Relaxed surfaces of ZrC3Ti4GaIn (R3m)

Miller indices refer to the conventional cell with roughly a = 3.2 Å, c = 48.9 Å. A slab's termination, or an adsorbate's site, needn't be the most stable one. Unless it was free, the lattice is the bulk crystal's, which may come from another functional.

A (0001) slab (3 C, 1 Ga, 1 In, 4 Ti and 1 Zr atoms), relaxed in r2SCAN with the first 4 atoms held:
10
Lattice="3.1592 0 0 -1.5796 2.736 0 0 0 29.0167" pbc="T T F"
Zr 0 0 12.432
C 1.58 0.912 13.901
Ti 0 1.824 14.932
Ga 0 0 17.123
In 0 0 7.499
Ti 1.58 0.912 9.936
C 0 1.824 10.956
Ti 0 1.824 19.269
C 1.58 0.912 20.437
Ti 0 0 21.485

A (0001) slab (3 C, 1 Ga, 1 In, 4 Ti and 1 Zr atoms), relaxed in r2SCAN with the first 3 atoms held:
10
Lattice="3.1592 0 0 -1.5796 2.736 0 0 0 28.9966" pbc="T T F"
Ti 1.58 0.912 12.497
Ga 0 1.824 14.688
Ti 1.58 0.912 16.851
Ti 0 0 7.526
C 1.58 0.912 8.479
Zr 0 1.824 10.005
C 0 0 11.466
C 0 0 17.974
Ti 0 1.824 19.087
In 1.58 0.912 21.502

A (01-12) slab (12 C, 4 Ga, 4 In, 16 Ti and 4 Zr atoms), relaxed in r2SCAN with the first 17 atoms held:
40
Lattice="3.1592 0 0 0 16.5326 0 0 0 27.5347" pbc="T T F"
C 1.58 0.963 11.677
In 0 11.033 11.877
C 1.58 7.438 12.395
Zr 0 15.935 12.421
Ga 0 4.064 12.939
C 1.58 14.361 13.164
Ti 0 8.432 13.423
Ti 1.58 1.787 13.603
Ti 0 13.252 13.958
Ti 1.58 6.114 14.084
C 0 0.661 14.396
In 1.58 10.731 14.596
C 0 7.136 15.115
Zr 1.58 15.633 15.14
Ga 1.58 3.762 15.658
C 0 14.059 15.883
Ti 1.58 8.13 16.143
Ga 0 4.666 8.017
Ti 1.58 2.442 8.351
C 0 1.248 8.886
Ti 1.58 6.713 8.893
C 0 7.8 9.722
Zr 1.58 16.27 9.712
Ga 1.58 4.353 10.349
C 0 14.693 10.399
Ti 1.58 8.74 10.793
Ti 0 2.103 10.905
Ti 1.58 13.608 11.207
Ti 0 6.397 11.409
Ti 0 1.427 16.349
Ti 0 5.809 16.715
Ti 1.58 12.934 16.676
C 1.58 0.322 17.167
In 0 10.416 17.306
C 1.58 6.774 17.833
Zr 0 15.283 17.848
Ti 0 7.819 18.673
C 1.58 13.734 18.7
Ti 0 12.574 19.26
In 1.58 10.057 20.005
